Relaxed structures: In0.1875Al0.8125As0.8125Sb0.1875/In0.1875Al0.8125As0.75Sb0.25 on InP(001)

Each layer is strained to the substrate's lattice, and an alloy is one quasirandom cell.

A superlattice of the two layers (Al38As37In10Sb11), relaxed in r2SCAN:
96
Lattice="8.3226 0 0 0 8.3226 0 0 0 34.8318" pbc="T T T"
Al 4.055 8.131 0.68
In 0.088 8.268 0.671
In 0.02 4.206 0.798
Al 4.14 4.326 0.842
Sb 6.136 8.266 2.242
As 2.181 4.227 2.3
As 6.144 4.244 2.295
As 2.194 8.254 2.258
Al 2.23 2.084 3.54
Al 6.079 2.177 3.639
Al 2.115 6.238 3.714
Al 6.222 6.175 3.82
Sb 0.024 2.015 4.975
As 4.118 2.113 5.128
As 0.04 6.29 5.069
As 4.131 6.212 5.165
Al 4.068 0.002 6.467
Al 0.112 8.235 6.546
Al 4.136 4.161 6.567
In 0.014 4.207 6.653
As 2.12 8.311 7.989
Sb 6.221 8.316 7.977
As 2.21 4.164 8.069
As 6.107 4.167 8.065
Al 2.127 2.082 9.377
Al 2.136 6.234 9.391
Al 6.187 2.159 9.477
Al 6.178 6.164 9.489
As 0.028 2.117 10.669
As 0.026 6.206 10.682
As 4.122 2.093 10.875
As 4.121 6.228 10.878
In 0.093 0.01 12.211
Al 4.07 8.314 12.211
In 0.024 4.152 12.31
Al 4.136 4.17 12.275
Sb 6.15 0.007 13.781
As 2.204 4.164 13.77
As 6.122 4.169 13.753
As 2.198 8.319 13.787
Al 2.209 2.103 15.122
Al 2.137 6.218 15.136
Al 6.105 2.198 15.224
Al 6.206 6.14 15.224
As 0.036 6.189 16.474
Sb 0.028 2.12 16.61
As 4.142 6.211 16.593
As 4.121 2.126 16.686
Al 0.094 8.156 17.937
Al 4.079 8.29 17.944
Al 4.142 4.215 18.062
Al 0.021 4.322 18.072
As 2.077 4.308 19.422
As 6.249 4.312 19.419
As 2.078 8.171 19.374
Sb 6.256 8.216 19.421
In 2.006 2.068 20.782
In 6.356 2.186 20.947
Al 2.092 6.244 20.93
Al 6.235 6.161 21.039
As 0.036 6.23 22.357
As 4.128 6.226 22.377
As 0.084 2.091 22.546
Sb 4.116 2.086 22.53
Al 0.102 4.208 23.817
Al 0.086 8.276 23.802
Al 4.058 4.304 23.912
Al 4.074 8.171 23.895
As 2.052 4.294 25.289
As 2.054 8.2 25.285
Sb 6.265 4.179 25.366
Sb 6.265 8.31 25.363
In 2.074 2.098 26.742
Al 2.056 6.235 26.768
Al 6.245 2.08 26.964
Al 6.262 6.249 26.958
As 0.055 6.236 28.226
As 4.106 6.236 28.188
As 4.191 2.097 28.331
As 8.288 2.096 28.355
Al 4.152 4.216 29.641
Al 0.103 8.276 29.614
Al 4.051 8.282 29.588
Al 0.004 4.223 29.664
As 2.085 4.275 30.99
As 6.232 4.299 31.014
As 2.086 8.208 31.056
Sb 6.229 8.212 31.051
In 2.063 2.112 32.459
Al 2.09 6.198 32.523
In 6.283 2.186 32.558
Al 6.216 6.139 32.646
As 0.028 6.187 33.899
As 4.113 6.171 34.016
As 0.045 2.118 34.081
Sb 4.133 2.113 34.264
